Relaxed structures from a DFT study of the coincidence interface of Cu(111) with N-terminated TiN(111)

They can include metastable forms and reference structures, such as a clean host or a free molecule. Learned potentials proposed many of the starting structures, and made any amorphous part.

A slab (Cu45N36Ti27), relaxed in r2SCAN with the first 18 atoms held:
108
Lattice="7.5849 4.3791 0 -7.5849 4.3791 0 0 0 27.8453" pbc="T T F"
Ti -0.846 1.461 20.625
Ti -3.374 2.92 20.625
Ti 1.683 2.92 20.625
Ti -5.902 4.38 20.625
Ti -0.846 4.38 20.625
Ti 4.211 4.38 20.625
Ti -3.374 5.84 20.625
Ti 1.683 5.84 20.625
Ti -0.846 7.299 20.625
N 2.525 1.461 21.847
N -0.003 2.92 21.847
N 5.054 2.92 21.847
N -2.531 4.38 21.847
N 2.525 4.38 21.847
N 7.582 4.38 21.847
N -0.003 5.84 21.847
N 5.054 5.84 21.847
N 2.525 7.299 21.847
Cu -1.688 2.92 6.548
Cu 3.368 2.92 6.548
Cu 0.84 7.299 6.548
Cu -0.425 0.734 6.553
Cu -4.214 2.919 6.553
Cu 0.843 2.919 6.553
Cu -5.484 5.108 6.553
Cu -2.953 5.113 6.553
Cu -0.427 5.108 6.553
Cu 2.104 5.113 6.553
Cu 4.63 5.108 6.553
Cu -1.686 7.298 6.553
Cu -2.944 2.18 8.596
Cu -0.42 2.204 8.596
Cu 2.113 2.18 8.596
Cu -6.759 4.377 8.596
Cu -4.217 4.38 8.575
Cu -1.702 4.377 8.596
Cu 0.84 4.38 8.575
Cu 3.354 4.377 8.596
Cu 5.896 4.38 8.575
Cu -2.948 6.583 8.596
Cu -0.415 6.559 8.596
Cu 2.109 6.583 8.596
Cu -1.621 1.463 10.653
Cu 0.84 1.461 10.661
Cu -2.985 3.59 10.653
Cu 2.072 3.59 10.653
Cu -5.517 3.708 10.653
Cu -0.46 3.708 10.653
Cu 4.597 3.708 10.653
Cu -4.149 5.842 10.653
Cu -1.688 5.84 10.661
Cu 0.908 5.842 10.653
Cu 3.368 5.84 10.661
Cu -0.456 7.969 10.653
Cu -0.279 0.489 12.663
Cu -4.499 2.916 12.663
Cu 0.558 2.916 12.663
Cu -2.808 4.868 12.663
Cu 2.249 4.868 12.663
Cu -5.344 5.356 12.663
Cu -0.287 5.356 12.663
Cu 4.769 5.356 12.663
Cu -1.97 7.295 12.663
N -2.524 1.473 14.482
N 2.533 1.473 14.482
N -0.017 2.921 14.482
N 5.039 2.921 14.482
N -2.524 4.367 14.482
N 2.532 4.367 14.482
N 0.005 5.852 14.482
N 2.511 7.3 14.482
N 0.004 8.746 14.482
Ti 0.84 1.461 15.418
Ti -1.688 2.92 15.448
Ti 3.368 2.92 15.448
Ti -4.217 4.38 15.422
Ti 0.84 4.38 15.422
Ti 5.896 4.38 15.422
Ti -1.688 5.84 15.418
Ti 3.368 5.84 15.418
Ti 0.84 7.299 15.448
N -0.844 1.458 16.805
N -3.377 2.92 16.805
N 1.68 2.92 16.805
N -5.901 4.382 16.805
N -0.844 4.382 16.805
N 4.212 4.382 16.805
N -3.373 5.837 16.805
N 1.684 5.837 16.805
N -0.848 7.299 16.805
Ti -0.003 0.002 18.04
Ti 2.525 1.46 18.04
Ti -5.059 2.92 18.04
Ti -0.002 2.92 18.04
Ti 5.054 2.92 18.04
Ti -2.531 4.381 18.04
Ti 2.525 4.381 18.04
Ti -0.003 5.839 18.04
Ti 5.053 5.839 18.04
N 0.84 1.461 19.223
N -1.688 2.92 19.223
N 3.368 2.92 19.223
N -4.217 4.38 19.222
N 0.84 4.38 19.222
N 5.896 4.38 19.222
N -1.688 5.84 19.223
N 3.368 5.84 19.223
N 0.84 7.299 19.223

A slab (Cu46N36Ti27), relaxed in r2SCAN with the first 18 atoms held:
109
Lattice="7.5849 4.3791 0 -7.5849 4.3791 0 0 0 27.8453" pbc="T T F"
Ti -0.845 1.461 20.625
Ti -3.373 2.921 20.625
Ti 1.683 2.921 20.625
Ti -5.902 4.381 20.625
Ti -0.845 4.381 20.625
Ti 4.212 4.381 20.625
Ti -3.373 5.84 20.625
Ti 1.683 5.84 20.625
Ti -0.845 7.3 20.625
N -0.002 0.001 21.847
N -2.531 1.461 21.847
N 2.526 1.461 21.847
N -5.059 2.921 21.847
N -0.002 2.921 21.847
N 5.054 2.921 21.847
N -2.531 4.381 21.847
N 2.526 4.381 21.847
N -0.002 5.84 21.847
Cu -0.005 0.004 6.649
Cu -3.804 2.196 6.621
Cu -1.257 2.196 6.621
Cu 1.27 2.196 6.642
Cu -5.067 4.384 6.642
Cu -2.531 4.377 6.649
Cu 0.006 4.385 6.64
Cu 2.53 4.382 6.649
Cu 5.054 4.37 6.621
Cu -3.794 6.561 6.642
Cu -1.267 6.561 6.64
Cu 1.254 6.575 6.64
Cu -2.531 1.461 8.608
Cu 0.013 1.475 8.672
Cu 2.526 1.461 8.689
Cu 3.795 3.631 8.672
Cu -3.814 3.657 8.672
Cu -1.248 3.659 8.671
Cu 1.262 3.652 8.699
Cu -2.53 5.839 8.699
Cu -0.002 5.84 8.686
Cu 2.51 5.852 8.671
Cu -1.269 8.01 8.671
Cu 1.261 8.029 8.699
Cu -1.28 0.739 10.641
Cu -2.531 2.905 10.641
Cu 3.804 5.118 10.641
Cu -0.03 2.907 10.806
Cu 2.521 2.917 10.76
Cu 5.056 2.952 10.806
Cu -6.317 5.108 10.76
Cu -3.795 5.117 10.76
Cu -1.257 5.113 10.762
Cu 1.255 5.117 10.762
Cu -0.005 7.29 10.762
Cu 2.552 7.282 10.806
Cu -2.531 1.461 12.603
Cu -2.517 4.198 12.652
Cu 2.677 4.483 12.652
Cu 7.418 4.46 12.652
Cu 1.228 2.195 12.835
Cu 3.811 2.218 12.835
Cu -5.046 4.349 12.835
Cu 0.035 4.346 12.854
Cu -1.315 6.555 12.854
Cu 1.273 6.619 12.854
N 2.526 1.461 14.39
N -5.094 2.942 14.413
N 0.034 2.941 14.413
N -0.002 5.84 14.412
N -2.531 7.258 14.413
N -0.003 0.003 14.521
N -2.531 1.461 14.468
N -2.532 4.379 14.521
N 2.528 4.38 14.521
Ti -1.668 2.912 15.416
Ti 5.88 4.368 15.416
Ti 3.366 5.862 15.416
Ti 0.837 1.478 15.463
Ti 3.385 2.915 15.463
Ti -4.229 4.369 15.463
Ti 0.847 4.387 15.5
Ti -1.685 5.832 15.5
Ti 0.832 7.302 15.5
N -0.845 1.464 16.795
N -3.376 2.919 16.795
N 1.691 2.92 16.805
N -5.905 4.387 16.805
N -0.841 4.375 16.806
N 4.214 4.379 16.795
N -3.377 5.834 16.805
N 1.687 5.846 16.806
N -0.852 7.3 16.806
Ti -2.531 1.461 18.022
Ti 2.526 1.461 18.041
Ti -0.003 2.924 18.04
Ti 5.058 2.92 18.04
Ti -2.53 4.377 18.039
Ti 2.529 4.383 18.039
Ti 7.579 4.382 18.039
Ti -0.002 5.84 18.05
Ti 2.524 7.298 18.04
N 0.839 1.461 19.225
N -1.688 2.918 19.224
N 3.369 2.922 19.225
N -4.215 4.38 19.225
N 0.841 4.38 19.228
N 5.895 4.382 19.224
N -1.689 5.84 19.228
N 3.372 5.841 19.224
N 0.841 7.301 19.228

A slab (Cu47N36Ti27), relaxed in r2SCAN with the first 18 atoms held:
110
Lattice="7.5849 4.3791 0 -7.5849 4.3791 0 0 0 27.8453" pbc="T T F"
Ti -0.894 1.447 20.625
Ti -3.423 2.906 20.625
Ti 1.634 2.906 20.625
Ti -5.951 4.366 20.625
Ti -0.894 4.366 20.625
Ti 4.162 4.366 20.625
Ti -3.423 5.826 20.625
Ti 1.634 5.826 20.625
Ti -0.894 7.286 20.625
N 2.477 1.447 21.847
N -0.052 2.906 21.847
N 5.005 2.906 21.847
N -2.58 4.366 21.847
N 2.477 4.366 21.847
N 7.533 4.366 21.847
N -0.052 5.826 21.847
N 5.005 5.826 21.847
N 2.477 7.286 21.847
Cu 0.367 0.718 6.569
Cu -3.423 2.906 6.558
Cu -0.894 2.909 6.573
Cu 1.634 2.906 6.562
Cu 4.162 2.904 6.569
Cu -4.689 5.095 6.573
Cu -2.156 5.098 6.573
Cu 0.372 5.097 6.569
Cu 2.9 5.095 6.573
Cu 5.427 5.093 6.573
Cu -0.894 7.286 6.567
Cu 1.631 7.287 6.573
Cu -2.164 2.173 8.597
Cu 0.373 2.181 8.606
Cu 2.892 2.177 8.606
Cu -5.959 4.369 8.609
Cu -3.417 4.363 8.597
Cu -0.888 4.371 8.609
Cu 1.637 4.361 8.606
Cu 4.163 4.358 8.609
Cu 6.697 4.36 8.612
Cu -2.157 6.565 8.612
Cu 0.361 6.553 8.612
Cu 2.898 6.562 8.597
Cu -0.902 1.452 10.643
Cu -3.423 5.816 10.643
Cu 1.642 5.83 10.643
Cu 1.616 1.456 10.684
Cu -2.156 3.607 10.652
Cu 0.387 3.647 10.684
Cu 2.899 3.616 10.684
Cu -4.663 3.653 10.652
Cu 5.451 3.662 10.697
Cu -0.929 5.834 10.697
Cu 4.136 5.838 10.652
Cu 0.38 7.981 10.697
Cu 0.33 0.667 12.661
Cu -0.852 2.91 12.664
Cu 4.225 2.897 12.661
Cu -2.238 4.964 12.662
Cu -4.711 5.131 12.664
Cu 2.88 5.058 12.664
Cu 0.346 5.155 12.661
Cu 5.352 5.231 12.662
Cu 1.788 7.283 12.662
Cu 1.634 2.906 12.893
Cu -0.894 7.286 12.904
N 2.477 1.446 14.451
N -0.052 2.906 14.451
N 5.004 2.906 14.458
N -2.572 4.38 14.464
N 2.476 4.367 14.451
N 7.533 4.367 14.458
N -0.051 5.825 14.458
N 5.014 5.812 14.464
N 2.46 7.285 14.464
Ti -1.747 2.907 15.435
Ti -4.261 4.357 15.435
Ti 3.325 5.834 15.435
Ti 0.789 1.441 15.467
Ti 3.325 2.907 15.467
Ti 0.788 4.371 15.467
Ti 5.844 4.37 15.474
Ti -1.739 5.821 15.474
Ti 0.796 7.286 15.474
N -0.894 1.447 16.802
N -3.423 2.906 16.792
N 1.634 2.906 16.797
N -5.95 4.367 16.802
N -0.894 4.365 16.802
N 4.161 4.367 16.802
N -3.423 5.825 16.802
N 1.635 5.825 16.802
N -0.894 7.286 16.809
Ti 2.477 1.446 18.036
Ti -0.052 2.907 18.036
Ti 5.005 2.906 18.044
Ti -2.58 4.365 18.037
Ti 2.477 4.366 18.036
Ti 7.533 4.366 18.044
Ti -0.052 5.826 18.044
Ti 5.004 5.827 18.037
Ti 2.478 7.286 18.037
N 0.791 1.447 19.225
N -1.738 2.906 19.224
N 3.319 2.906 19.225
N -4.265 4.365 19.224
N 0.791 4.366 19.225
N 5.847 4.367 19.226
N -1.738 5.825 19.226
N 3.32 5.827 19.224
N 0.792 7.286 19.226

A slab (Cu48N36Ti27), relaxed in r2SCAN with the first 18 atoms held:
111
Lattice="7.5849 4.3791 0 -7.5849 4.3791 0 0 0 27.8453" pbc="T T F"
Ti -0.916 1.406 20.625
Ti -3.444 2.866 20.625
Ti 1.612 2.866 20.625
Ti -5.972 4.325 20.625
Ti -0.916 4.325 20.625
Ti 4.141 4.325 20.625
Ti -3.444 5.785 20.625
Ti 1.612 5.785 20.625
Ti -0.916 7.245 20.625
N -0.073 2.866 21.847
N -2.601 4.325 21.847
N 2.455 4.325 21.847
N -5.13 5.785 21.847
N -0.073 5.785 21.847
N 4.983 5.785 21.847
N -2.601 7.245 21.847
N 2.455 7.245 21.847
N -0.073 8.705 21.847
Cu -3.444 2.866 6.547
Cu 1.612 2.866 6.547
Cu -0.916 7.245 6.547
Cu 0.349 0.676 6.558
Cu -0.916 2.867 6.558
Cu 4.14 2.867 6.558
Cu -4.709 5.054 6.558
Cu -2.179 5.055 6.558
Cu 0.348 5.054 6.558
Cu 2.878 5.055 6.558
Cu 5.404 5.054 6.558
Cu 1.612 7.246 6.558
Cu -2.186 2.135 8.589
Cu 0.351 2.141 8.589
Cu 2.871 2.135 8.589
Cu -5.972 4.325 8.603
Cu -3.441 4.321 8.589
Cu -0.916 4.325 8.603
Cu 1.616 4.321 8.589
Cu 4.141 4.325 8.603
Cu 6.673 4.321 8.589
Cu -2.178 6.52 8.589
Cu 0.342 6.514 8.589
Cu 2.879 6.52 8.589
Cu -0.916 1.406 10.624
Cu -3.444 5.785 10.624
Cu 1.612 5.785 10.624
Cu 1.594 1.418 10.665
Cu -4.688 3.605 10.665
Cu -2.182 3.573 10.665
Cu 0.368 3.605 10.665
Cu 2.875 3.573 10.665
Cu 5.425 3.605 10.665
Cu -0.934 5.797 10.665
Cu 4.122 5.797 10.665
Cu 0.347 7.953 10.665
Cu 0.32 0.632 12.652
Cu -0.864 2.863 12.652
Cu 4.193 2.863 12.652
Cu -2.208 5.011 12.652
Cu 2.848 5.011 12.652
Cu -4.732 5.102 12.652
Cu 0.324 5.102 12.652
Cu 5.381 5.102 12.652
Cu 1.665 7.242 12.652
Cu -3.444 2.866 12.868
Cu 1.612 2.866 12.868
Cu -0.916 7.245 12.868
N -0.076 2.865 14.45
N -2.6 4.328 14.45
N 2.456 4.328 14.45
N -5.128 5.783 14.45
N -0.071 5.783 14.45
N 4.985 5.783 14.45
N -2.604 7.244 14.45
N 2.452 7.244 14.45
N -0.072 8.707 14.45
Ti 0.769 1.403 15.466
Ti -1.755 2.866 15.466
Ti 3.301 2.866 15.466
Ti -4.289 4.328 15.466
Ti 0.767 4.328 15.466
Ti 5.824 4.328 15.466
Ti -1.76 5.782 15.466
Ti 3.297 5.782 15.466
Ti 0.773 7.246 15.466
N -0.916 1.406 16.798
N -3.444 2.866 16.796
N 1.612 2.866 16.796
N -5.972 4.325 16.798
N -0.916 4.325 16.798
N 4.141 4.325 16.798
N -3.444 5.785 16.798
N 1.612 5.785 16.798
N -0.916 7.245 16.796
Ti -0.072 2.866 18.038
Ti -2.602 4.324 18.038
Ti 2.455 4.324 18.038
Ti -5.13 5.786 18.038
Ti -0.074 5.786 18.038
Ti 4.983 5.786 18.038
Ti -2.6 7.245 18.038
Ti 2.456 7.245 18.038
Ti -0.074 8.703 18.038
N 0.77 1.406 19.225
N -1.759 2.866 19.225
N 3.298 2.866 19.225
N -4.287 4.325 19.225
N 0.77 4.325 19.225
N 5.826 4.325 19.225
N -1.759 5.785 19.225
N 3.298 5.785 19.225
N 0.77 7.245 19.225

A slab (Cu47N36Ti27), relaxed in r2SCAN with the first 18 atoms held:
110
Lattice="7.5849 4.3791 0 -7.5849 4.3791 0 0 0 27.8453" pbc="T T F"
Ti -0.87 1.432 20.625
Ti -3.398 2.892 20.625
Ti 1.659 2.892 20.625
Ti -5.926 4.352 20.625
Ti -0.87 4.352 20.625
Ti 4.187 4.352 20.625
Ti -3.398 5.811 20.625
Ti 1.659 5.811 20.625
Ti -0.87 7.271 20.625
N -0.027 2.892 21.847
N -2.555 4.352 21.847
N 2.502 4.352 21.847
N -5.083 5.811 21.847
N -0.027 5.811 21.847
N 5.03 5.811 21.847
N -2.555 7.271 21.847
N 2.502 7.271 21.847
N -0.027 8.731 21.847
Cu -2.978 2.161 6.57
Cu -0.449 2.162 6.564
Cu 2.078 2.164 6.571
Cu -6.769 4.353 6.57
Cu -4.241 4.352 6.561
Cu -1.71 4.352 6.571
Cu 0.816 4.352 6.564
Cu 3.345 4.35 6.564
Cu 5.873 4.352 6.558
Cu -2.975 6.54 6.57
Cu -0.447 6.542 6.564
Cu 2.079 6.539 6.571
Cu -1.714 1.428 8.603
Cu 0.812 1.436 8.605
Cu -5.5 3.617 8.599
Cu -2.974 3.628 8.599
Cu -0.44 3.615 8.608
Cu 2.082 3.632 8.608
Cu 4.613 3.623 8.603
Cu -4.247 5.81 8.599
Cu -1.707 5.813 8.605
Cu 0.807 5.808 8.608
Cu 3.343 5.806 8.605
Cu -0.451 8.004 8.603
Cu -0.463 0.72 10.675
Cu -4.204 2.907 10.654
Cu -1.72 2.894 10.652
Cu 0.859 2.896 10.685
Cu 3.346 2.884 10.652
Cu -5.51 5.043 10.654
Cu -0.466 5.043 10.685
Cu -3.007 5.105 10.654
Cu 2.056 5.116 10.685
Cu 4.601 5.06 10.675
Cu -1.69 7.275 10.675
Cu 0.822 7.277 10.652
Cu 2.179 1.999 12.667
Cu -2.944 2.095 12.685
Cu -0.409 2.242 12.675
Cu -1.903 4.348 12.667
Cu 3.255 4.345 12.675
Cu -6.843 4.357 12.685
Cu -0.398 6.467 12.675
Cu -2.934 6.603 12.685
Cu 2.172 6.708 12.667
Cu 0.816 4.352 12.796
Cu 5.873 4.352 12.79
N -0.01 2.923 14.458
N 5.049 2.925 14.46
N -2.564 4.352 14.469
N 2.466 4.351 14.458
N 7.52 4.351 14.46
N -5.079 5.803 14.469
N -0.009 5.781 14.458
N 5.05 5.778 14.46
N 2.506 7.279 14.469
Ti 0.815 1.433 15.429
Ti -1.711 2.892 15.427
Ti 3.344 2.893 15.427
Ti -4.241 4.352 15.447
Ti -1.711 5.811 15.429
Ti 3.344 5.81 15.429
Ti 0.816 7.27 15.427
Ti 0.816 4.352 15.531
Ti 5.873 4.352 15.539
N -0.864 1.441 16.805
N -3.397 2.889 16.794
N 1.661 2.887 16.806
N -5.929 4.352 16.794
N -0.875 4.352 16.806
N 4.177 4.351 16.805
N -3.396 5.813 16.794
N 1.662 5.815 16.806
N -0.864 7.262 16.805
Ti -0.03 2.886 18.046
Ti -2.555 4.351 18.031
Ti 2.508 4.351 18.046
Ti -5.083 5.811 18.031
Ti -0.03 5.817 18.046
Ti 5.029 5.814 18.042
Ti -2.557 7.269 18.042
Ti 2.502 7.271 18.031
Ti -0.024 8.73 18.042
N 0.818 1.431 19.225
N -1.714 2.893 19.226
N 3.344 2.89 19.226
N -4.241 4.352 19.223
N 0.816 4.352 19.225
N 5.873 4.352 19.225
N -1.714 5.81 19.225
N 3.344 5.813 19.225
N 0.817 7.272 19.226

A slab (Cu47N36Ti27), relaxed in r2SCAN with the first 18 atoms held:
110
Lattice="7.5849 4.3791 0 -7.5849 4.3791 0 0 0 27.8453" pbc="T T F"
Ti -0.843 1.46 20.625
Ti -3.371 2.919 20.625
Ti 1.686 2.919 20.625
Ti -5.899 4.379 20.625
Ti -0.843 4.379 20.625
Ti 4.214 4.379 20.625
Ti -3.371 5.839 20.625
Ti 1.686 5.839 20.625
Ti -0.843 7.299 20.625
N 0 0 21.847
N -2.528 1.46 21.847
N 2.528 1.46 21.847
N -5.057 2.919 21.847
N 0 2.919 21.847
N 5.057 2.919 21.847
N -2.528 4.379 21.847
N 2.528 4.379 21.847
N 0 5.839 21.847
Cu -1.245 2.165 6.627
Cu 1.282 2.166 6.627
Cu -5.038 4.354 6.622
Cu -2.51 4.354 6.639
Cu 0.018 4.353 6.626
Cu 2.547 4.355 6.633
Cu 5.075 4.353 6.627
Cu -3.773 6.546 6.621
Cu -1.246 6.543 6.617
Cu 1.284 6.545 6.622
Cu 3.809 6.544 6.63
Cu 0.02 8.733 6.638
Cu 0.02 1.439 8.671
Cu -3.781 3.622 8.668
Cu -1.241 3.62 8.671
Cu 1.279 3.623 8.665
Cu 3.81 3.62 8.672
Cu -5.034 5.812 8.654
Cu -2.508 5.824 8.669
Cu 0.018 5.817 8.652
Cu 2.543 5.814 8.676
Cu 5.075 5.812 8.656
Cu -1.25 7.996 8.661
Cu 1.294 7.998 8.672
Cu -2.503 2.875 10.71
Cu 2.531 2.879 10.719
Cu -6.29 5.088 10.716
Cu -3.774 5.093 10.716
Cu -1.229 5.078 10.713
Cu 1.261 5.087 10.723
Cu 3.832 5.088 10.719
Cu 6.336 5.096 10.704
Cu 0.018 7.266 10.714
Cu 0.005 2.883 10.759
Cu -2.508 7.283 10.767
Cu 2.562 7.263 10.778
Cu -2.499 4.327 12.64
Cu 0.008 8.744 12.645
Cu 2.544 4.364 12.651
Cu -3.706 2.145 12.821
Cu 1.212 2.148 12.809
Cu 3.794 2.2 12.81
Cu 0.004 4.281 12.82
Cu -5.014 4.351 12.806
Cu 5.126 4.401 12.806
Cu -1.258 6.517 12.802
Cu 1.278 6.555 12.82
N -5.062 2.924 14.409
N 0.03 2.932 14.396
N -5.053 5.836 14.39
N -0.002 5.845 14.397
N 5.03 5.818 14.391
N -2.528 7.295 14.4
N -0.003 0.005 14.524
N -2.531 4.383 14.519
N 2.528 4.379 14.539
Ti -1.674 2.899 15.378
Ti 0.84 1.478 15.458
Ti 3.373 2.915 15.477
Ti -4.225 4.38 15.486
Ti 0.839 4.387 15.486
Ti 5.885 4.39 15.458
Ti -1.681 5.848 15.485
Ti 3.366 5.846 15.486
Ti 0.84 7.303 15.482
N -0.847 1.467 16.785
N -3.367 2.918 16.793
N 1.687 2.919 16.803
N -5.901 4.384 16.8
N -0.844 4.375 16.793
N 4.213 4.378 16.804
N -3.371 5.837 16.8
N 1.683 5.842 16.806
N -0.846 7.302 16.8
Ti -2.527 1.463 18.03
Ti -0.003 2.92 18.03
Ti -2.525 4.373 18.029
Ti 2.528 4.378 18.045
Ti -5.057 5.835 18.04
Ti 0.001 5.84 18.041
Ti -2.525 7.296 18.04
Ti 2.526 7.298 18.042
Ti 0.001 8.756 18.034
N 0.841 1.461 19.224
N -1.685 2.918 19.223
N 3.371 2.919 19.227
N -4.214 4.378 19.225
N 0.84 4.378 19.226
N 5.899 4.381 19.224
N -1.685 5.838 19.225
N 3.373 5.84 19.226
N 0.842 7.299 19.227

A slab (Cu47N36Ti27), relaxed in r2SCAN with the first 18 atoms held:
110
Lattice="7.5849 4.3791 0 -7.5849 4.3791 0 0 0 27.8453" pbc="T T F"
Ti -0.884 1.441 20.625
Ti -3.413 2.9 20.625
Ti 1.644 2.9 20.625
Ti -5.941 4.36 20.625
Ti -0.884 4.36 20.625
Ti 4.172 4.36 20.625
Ti -3.413 5.82 20.625
Ti 1.644 5.82 20.625
Ti -0.884 7.279 20.625
N 2.487 1.441 21.847
N -0.042 2.9 21.847
N 5.015 2.9 21.847
N -2.57 4.36 21.847
N 2.487 4.36 21.847
N 7.543 4.36 21.847
N -0.042 5.82 21.847
N 5.015 5.82 21.847
N 2.487 7.279 21.847
Cu 1.145 0.715 6.613
Cu -2.648 2.905 6.617
Cu -0.122 2.904 6.625
Cu 2.408 2.906 6.619
Cu 4.939 2.905 6.625
Cu -3.912 5.095 6.613
Cu -1.383 5.096 6.62
Cu 1.148 5.093 6.619
Cu 3.671 5.094 6.621
Cu 6.2 5.097 6.62
Cu -0.12 7.284 6.616
Cu 2.409 7.285 6.618
Cu -2.647 4.367 8.646
Cu 7.465 4.368 8.645
Cu -1.39 2.175 8.664
Cu 1.147 2.173 8.654
Cu 3.672 2.173 8.654
Cu -5.176 4.369 8.656
Cu -0.117 4.368 8.667
Cu 2.411 4.363 8.659
Cu 4.937 4.37 8.669
Cu -1.377 6.554 8.662
Cu 1.144 6.551 8.651
Cu 3.675 6.552 8.655
Cu 2.408 1.431 10.748
Cu -0.117 1.454 10.71
Cu -3.923 3.633 10.702
Cu -1.374 3.639 10.714
Cu 1.145 3.615 10.719
Cu 3.691 3.616 10.721
Cu 6.203 3.633 10.714
Cu -2.656 5.832 10.707
Cu 2.406 5.843 10.712
Cu 1.158 8.014 10.695
Cu -0.108 5.829 10.764
Cu 4.923 5.831 10.773
Cu -2.665 4.361 12.642
Cu 7.495 4.361 12.645
Cu 2.431 4.368 12.652
Cu 1.174 2.109 12.809
Cu 3.624 2.121 12.813
Cu -1.39 2.193 12.804
Cu -0.07 4.368 12.814
Cu 4.961 4.367 12.824
Cu -1.394 6.532 12.8
Cu 1.168 6.619 12.805
Cu 3.629 6.607 12.813
N 2.477 1.474 14.396
N -0.051 2.901 14.389
N 5.016 2.901 14.397
N -0.049 5.82 14.4
N 5.017 5.819 14.409
N 2.476 7.246 14.391
N -2.568 4.36 14.518
N 2.484 4.36 14.538
N 7.547 4.36 14.523
Ti -4.283 4.36 15.376
Ti 0.815 1.448 15.459
Ti -1.725 2.892 15.487
Ti 3.335 2.901 15.486
Ti 0.793 4.36 15.474
Ti 5.86 4.36 15.479
Ti -1.725 5.829 15.486
Ti 3.335 5.819 15.486
Ti 0.815 7.273 15.46
N -0.882 1.441 16.8
N -3.419 2.904 16.793
N 1.64 2.902 16.803
N -5.935 4.36 16.785
N -0.888 4.36 16.799
N 4.175 4.36 16.806
N -3.418 5.817 16.792
N 1.641 5.818 16.804
N -0.883 7.279 16.8
Ti 2.487 1.438 18.03
Ti -0.047 2.899 18.039
Ti 5.013 2.902 18.041
Ti -2.578 4.36 18.029
Ti 2.484 4.36 18.044
Ti 7.539 4.36 18.034
Ti -0.047 5.821 18.04
Ti 5.014 5.818 18.042
Ti 2.487 7.282 18.029
N 0.802 1.44 19.223
N -1.729 2.9 19.224
N 3.329 2.898 19.226
N -4.259 4.36 19.223
N 0.8 4.36 19.226
N 5.857 4.36 19.227
N -1.729 5.82 19.225
N 3.329 5.822 19.226
N 0.802 7.28 19.223

A slab (Cu49N36Ti27), relaxed in r2SCAN with the first 18 atoms held:
112
Lattice="7.5849 4.3791 0 -7.5849 4.3791 0 0 0 27.8453" pbc="T T F"
Ti -0.881 1.425 20.625
Ti -3.409 2.884 20.625
Ti 1.647 2.884 20.625
Ti -5.937 4.344 20.625
Ti -0.881 4.344 20.625
Ti 4.176 4.344 20.625
Ti -3.409 5.804 20.625
Ti 1.647 5.804 20.625
Ti -0.881 7.264 20.625
N -0.038 2.884 21.847
N -2.566 4.344 21.847
N 2.49 4.344 21.847
N -5.095 5.804 21.847
N -0.038 5.804 21.847
N 5.018 5.804 21.847
N -2.566 7.264 21.847
N 2.49 7.264 21.847
N -0.038 8.723 21.847
Cu 2.909 2.148 6.414
Cu -2.129 2.155 6.393
Cu 0.397 2.16 6.427
Cu -3.412 4.33 6.427
Cu -0.881 4.344 6.406
Cu 4.176 4.344 6.365
Cu 6.711 4.345 6.414
Cu 1.639 4.358 6.393
Cu -2.153 6.519 6.393
Cu 0.372 6.543 6.427
Cu 2.907 6.539 6.414
Cu -5.937 4.344 6.466
Cu 2.897 3.635 8.4
Cu 5.429 3.591 8.4
Cu 4.201 5.805 8.4
Cu -0.855 1.426 8.45
Cu 1.651 1.435 8.501
Cu -4.666 3.606 8.501
Cu -2.127 3.605 8.455
Cu 0.382 3.634 8.455
Cu -3.421 5.781 8.45
Cu -0.898 5.793 8.455
Cu 1.633 5.825 8.45
Cu 0.373 7.991 8.501
Cu 4.079 2.883 10.427
Cu 5.489 4.991 10.427
Cu 2.959 5.158 10.427
Cu -3.315 2.863 10.513
Cu -0.833 2.861 10.543
Cu 1.619 2.977 10.513
Cu -2.189 5.044 10.543
Cu 0.379 5.127 10.543
Cu -0.947 7.193 10.513
Cu 0.394 0.668 10.576
Cu -4.702 5.078 10.576
Cu 1.665 7.286 10.576
Cu 2.36 2.218 12.613
Cu -4.342 2.601 12.613
Cu 4.692 3.022 12.633
Cu -1.903 3.365 12.65
Cu 0.478 3.948 12.65
Cu 2.773 4.558 12.633
Cu 5.062 5.452 12.633
Cu -1.217 5.719 12.65
Cu -0.66 8.213 12.613
Cu -0.09 1.728 12.722
Cu -5.937 4.344 12.713
Cu -3.542 4.967 12.722
Cu 0.989 6.337 12.722
N -0.035 2.899 14.412
N -2.556 4.334 14.412
N -5.086 5.799 14.429
N -0.052 5.799 14.412
N 2.482 7.259 14.429
N -0.038 8.733 14.429
N 2.48 4.343 14.509
N 5.023 5.813 14.509
N -2.561 7.255 14.509
Ti 0.801 1.429 15.456
Ti -1.726 2.891 15.486
Ti 3.335 2.885 15.463
Ti -4.246 4.345 15.456
Ti 0.801 4.339 15.486
Ti 5.86 4.345 15.463
Ti -1.717 5.803 15.486
Ti 3.333 5.802 15.463
Ti 0.802 7.258 15.456
N -0.872 1.427 16.799
N -3.413 2.89 16.8
N 1.644 2.878 16.8
N -5.937 4.344 16.787
N -0.881 4.344 16.802
N 4.176 4.344 16.812
N -3.412 5.796 16.799
N 1.641 5.81 16.799
N -0.874 7.264 16.8
Ti -0.039 2.884 18.042
Ti -2.566 4.345 18.042
Ti 2.49 4.344 18.037
Ti -5.095 5.804 18.031
Ti -0.037 5.803 18.042
Ti 5.019 5.804 18.037
Ti -2.566 7.263 18.037
Ti 2.49 7.264 18.031
Ti -0.038 8.723 18.031
N 0.806 1.424 19.222
N -1.723 2.884 19.227
N 3.332 2.884 19.226
N -4.253 4.344 19.222
N 0.805 4.345 19.227
N 5.862 4.344 19.226
N -1.724 5.804 19.227
N 3.333 5.804 19.226
N 0.805 7.265 19.222
